Relaxed structures from a DFT study of Me2O adsorbed on bare Cu(111)

They can include metastable forms and reference structures, such as a clean host or a free molecule. Learned potentials proposed many of the starting structures, and made any amorphous part.

A slab (C2Cu64H6O), relaxed in r2SCAN+rVV10 with the first 32 atoms held:
73
Lattice="10.07 0 0 -5.035 8.7209 0 0 0 27" pbc="T T F"
Cu 0 1.454 5
Cu 2.518 1.454 5
Cu 5.035 1.454 5
Cu 7.553 1.454 5
Cu -1.259 3.634 5
Cu 1.259 3.634 5
Cu 3.776 3.634 5
Cu 6.294 3.634 5
Cu -2.518 5.814 5
Cu 0 5.814 5
Cu 2.518 5.814 5
Cu 5.035 5.814 5
Cu -3.776 7.994 5
Cu -1.259 7.994 5
Cu 1.259 7.994 5
Cu 3.776 7.994 5
Cu 1.259 0.727 7.056
Cu 3.776 0.727 7.056
Cu 6.294 0.727 7.056
Cu 8.811 0.727 7.056
Cu 0 2.907 7.056
Cu 2.518 2.907 7.056
Cu 5.035 2.907 7.056
Cu 7.553 2.907 7.056
Cu -1.259 5.087 7.056
Cu 1.259 5.087 7.056
Cu 3.776 5.087 7.056
Cu 6.294 5.087 7.056
Cu -2.518 7.267 7.056
Cu 0 7.267 7.056
Cu 2.518 7.267 7.056
Cu 5.035 7.267 7.056
Cu 2.481 0.02 9.091
Cu 4.998 0.021 9.097
Cu 7.516 0.021 9.098
Cu 10.035 0.018 9.09
Cu 1.222 2.216 9.12
Cu 3.742 2.2 9.09
Cu 6.257 2.202 9.097
Cu 8.773 2.203 9.093
Cu -0.024 4.375 9.124
Cu 2.468 4.374 9.12
Cu 5 4.383 9.091
Cu 7.516 4.383 9.093
Cu -1.297 6.561 9.091
Cu 1.22 6.563 9.092
Cu 3.743 6.562 9.09
Cu 6.258 6.561 9.093
Cu -0.058 1.464 11.101
Cu 2.486 1.466 11.109
Cu 4.992 1.479 11.131
Cu 7.503 1.479 11.132
Cu -1.323 3.657 11.117
Cu 3.749 3.655 11.111
Cu 6.247 3.662 11.131
Cu -2.565 5.842 11.126
Cu 4.992 5.841 11.124
Cu -0.054 5.86 11.114
Cu 2.479 5.86 11.101
Cu -3.821 8.018 11.124
Cu -1.306 8.021 11.131
Cu 1.212 8.025 11.131
Cu 3.732 8.021 11.131
Cu 1.214 3.66 11.243
O 1.145 3.701 13.455
H 0.239 1.884 13.62
H 2.048 5.52 13.607
H 1.963 1.89 14.084
C 1.022 2.45 14.129
H 3.081 4.145 14.086
C 2.067 4.559 14.124
H 0.737 2.619 15.172
H 1.756 4.694 15.165

A slab (C2Cu64H6O), relaxed in r2SCAN+rVV10 with the first 32 atoms held:
73
Lattice="10.07 0 0 -5.035 8.7209 0 0 0 27" pbc="T T F"
Cu 0 1.454 5
Cu 2.518 1.454 5
Cu 5.035 1.454 5
Cu 7.553 1.454 5
Cu -1.259 3.634 5
Cu 1.259 3.634 5
Cu 3.776 3.634 5
Cu 6.294 3.634 5
Cu -2.518 5.814 5
Cu 0 5.814 5
Cu 2.518 5.814 5
Cu 5.035 5.814 5
Cu -3.776 7.994 5
Cu -1.259 7.994 5
Cu 1.259 7.994 5
Cu 3.776 7.994 5
Cu 1.259 0.727 7.056
Cu 3.776 0.727 7.056
Cu 6.294 0.727 7.056
Cu 8.811 0.727 7.056
Cu 0 2.907 7.056
Cu 2.518 2.907 7.056
Cu 5.035 2.907 7.056
Cu 7.553 2.907 7.056
Cu -1.259 5.087 7.056
Cu 1.259 5.087 7.056
Cu 3.776 5.087 7.056
Cu 6.294 5.087 7.056
Cu -2.518 7.267 7.056
Cu 0 7.267 7.056
Cu 2.518 7.267 7.056
Cu 5.035 7.267 7.056
Cu 2.493 0.014 9.124
Cu 4.985 0.014 9.12
Cu 7.517 0.022 9.091
Cu 10.033 0.023 9.091
Cu 1.22 2.201 9.092
Cu 3.738 2.203 9.093
Cu 6.26 2.201 9.09
Cu 8.776 2.201 9.093
Cu -0.037 4.38 9.091
Cu 2.48 4.381 9.097
Cu 4.998 4.381 9.099
Cu 7.518 4.378 9.09
Cu -1.296 6.576 9.12
Cu 1.224 6.56 9.09
Cu 3.739 6.562 9.097
Cu 6.255 6.562 9.092
Cu -0.048 1.481 11.125
Cu 2.465 1.498 11.117
Cu 4.996 1.499 11.101
Cu 7.509 1.48 11.124
Cu -1.304 3.658 11.124
Cu 1.211 3.66 11.131
Cu 3.729 3.664 11.132
Cu 6.248 3.659 11.131
Cu -2.577 5.824 11.101
Cu -0.032 5.826 11.111
Cu 2.474 5.839 11.131
Cu 4.984 5.839 11.131
Cu -3.843 8.018 11.114
Cu 1.232 8.015 11.109
Cu 3.729 8.022 11.131
Cu -1.304 8.02 11.242
O -1.374 8.059 13.454
H 4.778 1.033 13.619
H -2.495 6.366 13.607
C 4.683 0.072 14.127
H -0.787 6.161 14.084
C -1.653 6.831 14.123
H 0.605 8.259 14.079
H 4.396 0.231 15.171
H -1.924 7.032 15.165

A slab (C2Cu64H6O), relaxed in r2SCAN+rVV10 with the first 32 atoms held:
73
Lattice="10.07 0 0 -5.035 8.7209 0 0 0 27" pbc="T T F"
Cu 0 1.454 5
Cu 2.518 1.454 5
Cu 5.035 1.454 5
Cu 7.553 1.454 5
Cu -1.259 3.634 5
Cu 1.259 3.634 5
Cu 3.776 3.634 5
Cu 6.294 3.634 5
Cu -2.518 5.814 5
Cu 0 5.814 5
Cu 2.518 5.814 5
Cu 5.035 5.814 5
Cu -3.776 7.994 5
Cu -1.259 7.994 5
Cu 1.259 7.994 5
Cu 3.776 7.994 5
Cu 1.259 0.727 7.056
Cu 3.776 0.727 7.056
Cu 6.294 0.727 7.056
Cu 8.811 0.727 7.056
Cu 0 2.907 7.056
Cu 2.518 2.907 7.056
Cu 5.035 2.907 7.056
Cu 7.553 2.907 7.056
Cu -1.259 5.087 7.056
Cu 1.259 5.087 7.056
Cu 3.776 5.087 7.056
Cu 6.294 5.087 7.056
Cu -2.518 7.267 7.056
Cu 0 7.267 7.056
Cu 2.518 7.267 7.056
Cu 5.035 7.267 7.056
Cu 2.484 0.021 9.091
Cu 5 0.022 9.097
Cu 7.514 0.02 9.091
Cu 10.032 0.036 9.12
Cu 1.21 2.195 9.123
Cu 3.741 2.203 9.092
Cu 6.257 2.203 9.09
Cu 8.787 2.194 9.12
Cu -0.035 4.383 9.093
Cu 2.483 4.381 9.095
Cu 4.998 4.381 9.093
Cu 7.513 4.381 9.088
Cu -1.295 6.561 9.096
Cu 1.222 6.562 9.099
Cu 3.741 6.56 9.093
Cu 6.257 6.559 9.089
Cu 2.493 1.477 11.112
Cu 4.991 1.481 11.131
Cu 7.488 1.474 11.11
Cu -1.312 3.68 11.102
Cu 1.22 3.677 11.116
Cu 3.733 3.661 11.127
Cu 6.246 3.661 11.122
Cu -2.564 5.839 11.129
Cu -0.046 5.844 11.131
Cu 2.473 5.841 11.133
Cu 4.99 5.839 11.125
Cu -3.808 8.004 11.101
Cu -1.299 8.018 11.128
Cu 1.211 8.02 11.133
Cu 3.719 8.008 11.111
Cu -0.043 1.479 11.243
O 0.029 1.531 13.456
H -1.153 3.182 13.618
H -3.815 8.607 13.616
C 0.363 0.322 14.134
H 8.119 1.656 14.09
C -1.017 2.227 14.13
H 4.559 8.338 14.108
H 0.633 0.544 15.171
H -0.73 2.405 15.171

A slab (C2Cu64H6O), relaxed in rev-vdW-DF2 with the first 32 atoms held:
73
Lattice="10.204 0 0 -5.102 8.8369 0 0 0 27.3591" pbc="T T F"
Cu 0 1.473 5.066
Cu 2.551 1.473 5.066
Cu 5.102 1.473 5.066
Cu 7.653 1.473 5.066
Cu -1.276 3.682 5.066
Cu 1.276 3.682 5.066
Cu 3.826 3.682 5.066
Cu 6.378 3.682 5.066
Cu -2.551 5.891 5.066
Cu 0 5.891 5.066
Cu 2.551 5.891 5.066
Cu 5.102 5.891 5.066
Cu -3.826 8.1 5.066
Cu -1.276 8.1 5.066
Cu 1.276 8.1 5.066
Cu 3.826 8.1 5.066
Cu 1.276 0.737 7.15
Cu 3.826 0.737 7.15
Cu 6.378 0.737 7.15
Cu 8.928 0.737 7.15
Cu 0 2.946 7.15
Cu 2.551 2.946 7.15
Cu 5.102 2.946 7.15
Cu 7.653 2.946 7.15
Cu -1.276 5.155 7.15
Cu 1.276 5.155 7.15
Cu 3.826 5.155 7.15
Cu 6.378 5.155 7.15
Cu -2.551 7.364 7.15
Cu 0 7.364 7.15
Cu 2.552 7.364 7.15
Cu 5.102 7.364 7.15
Cu 2.521 0.019 9.212
Cu 5.068 0.019 9.213
Cu 7.617 0.019 9.206
Cu 10.173 0.021 9.21
Cu 1.243 2.229 9.217
Cu 3.795 2.227 9.211
Cu 6.344 2.226 9.207
Cu 8.896 2.228 9.215
Cu -0.032 4.439 9.216
Cu 2.517 4.437 9.211
Cu 7.623 4.438 9.209
Cu 5.068 4.453 9.237
Cu -1.307 6.649 9.211
Cu 1.243 6.649 9.209
Cu 3.806 6.639 9.238
Cu 6.332 6.641 9.241
Cu 6.351 3.69 11.248
Cu 3.78 8.143 11.248
Cu -0.04 1.5 11.279
Cu 2.513 1.497 11.28
Cu 5.064 1.495 11.274
Cu 7.613 1.496 11.277
Cu -1.311 3.704 11.277
Cu 1.234 3.705 11.281
Cu 3.777 3.695 11.261
Cu -2.571 5.912 11.261
Cu -0.038 5.916 11.279
Cu 2.495 5.911 11.261
Cu -3.859 8.14 11.262
Cu -1.312 8.125 11.276
Cu 1.235 8.125 11.272
Cu 5.063 5.914 11.387
O 5.176 5.987 13.675
H 6.264 4.261 13.816
H 4.093 7.717 13.817
H 4.583 4.129 14.442
C 5.474 4.778 14.379
H 3.24 6.257 14.432
C 4.213 6.778 14.377
H 5.836 5.015 15.394
H 4.577 6.998 15.395

A slab (C2Cu64H6O), relaxed in vdW-DF2 with the first 32 atoms held:
73
Lattice="10.6168 0 0 -5.3084 9.1944 0 0 0 28.4661" pbc="T T F"
Cu 0 1.533 5.271
Cu 2.655 1.533 5.271
Cu 5.308 1.533 5.271
Cu 7.963 1.533 5.271
Cu -1.327 3.831 5.271
Cu 1.327 3.831 5.271
Cu 3.981 3.831 5.271
Cu 6.636 3.831 5.271
Cu -2.655 6.13 5.271
Cu 0 6.13 5.271
Cu 2.655 6.13 5.271
Cu 5.308 6.13 5.271
Cu -3.981 8.428 5.271
Cu -1.327 8.428 5.271
Cu 1.327 8.428 5.271
Cu 3.981 8.428 5.271
Cu 1.327 0.766 7.439
Cu 3.981 0.766 7.439
Cu 6.636 0.766 7.439
Cu 9.289 0.766 7.439
Cu 0 3.065 7.439
Cu 2.655 3.065 7.439
Cu 5.308 3.065 7.439
Cu 7.963 3.065 7.439
Cu -1.327 5.363 7.439
Cu 1.327 5.363 7.439
Cu 3.981 5.363 7.439
Cu 6.636 5.363 7.439
Cu -2.655 7.662 7.439
Cu 0 7.662 7.439
Cu 2.655 7.662 7.439
Cu 5.308 7.662 7.439
Cu 2.634 0.012 9.584
Cu 5.285 0.012 9.586
Cu 7.937 0.013 9.578
Cu 10.596 0.014 9.581
Cu 1.304 2.312 9.589
Cu 3.96 2.31 9.583
Cu 6.612 2.309 9.578
Cu 9.267 2.312 9.586
Cu -0.022 4.611 9.587
Cu 2.63 4.609 9.582
Cu 5.285 4.625 9.609
Cu 7.943 4.611 9.58
Cu -1.349 6.911 9.582
Cu 1.304 6.911 9.581
Cu 3.97 6.902 9.608
Cu 6.601 6.903 9.614
Cu -0.023 1.549 11.744
Cu 2.633 1.546 11.744
Cu 5.287 1.544 11.739
Cu 7.94 1.544 11.743
Cu -1.346 3.842 11.743
Cu 1.303 3.844 11.746
Cu 3.949 3.833 11.725
Cu 6.627 3.828 11.71
Cu -2.658 6.14 11.726
Cu -0.021 6.144 11.745
Cu 2.616 6.139 11.724
Cu -1.346 8.442 11.741
Cu 1.304 8.442 11.739
Cu -3.997 8.456 11.728
Cu 3.952 8.46 11.713
Cu 5.286 6.141 11.842
O 5.391 6.197 14.367
H 6.469 4.457 14.5
H 4.274 7.91 14.511
H 4.789 4.312 15.086
C 5.677 4.954 15.058
H 3.43 6.447 15.089
C 4.388 6.979 15.063
H 6.016 5.163 16.078
H 4.721 7.191 16.084

The free adsorbate (C2H6O), relaxed in rev-vdW-DF2:
9
C2H6O
C 1.163 -0.07 0.121
O 0.023 -0.771 -0.337
C -1.161 -0.017 -0.159
H 1.3 0.88 -0.43
H 2.034 -0.714 -0.049
H 1.088 0.161 1.201
H -1.334 0.216 0.909
H -1.994 -0.621 -0.536
H -1.119 0.936 -0.721

The free adsorbate (C2H6O), relaxed in vdW-DF2:
9
C2H6O
C 1.184 -0.065 0.127
O 0.023 -0.774 -0.338
C -1.182 -0.01 -0.16
H 1.317 0.877 -0.42
H 2.041 -0.712 -0.052
H 1.108 0.155 1.199
H -1.351 0.22 0.9
H -2.001 -0.621 -0.533
H -1.139 0.93 -0.724
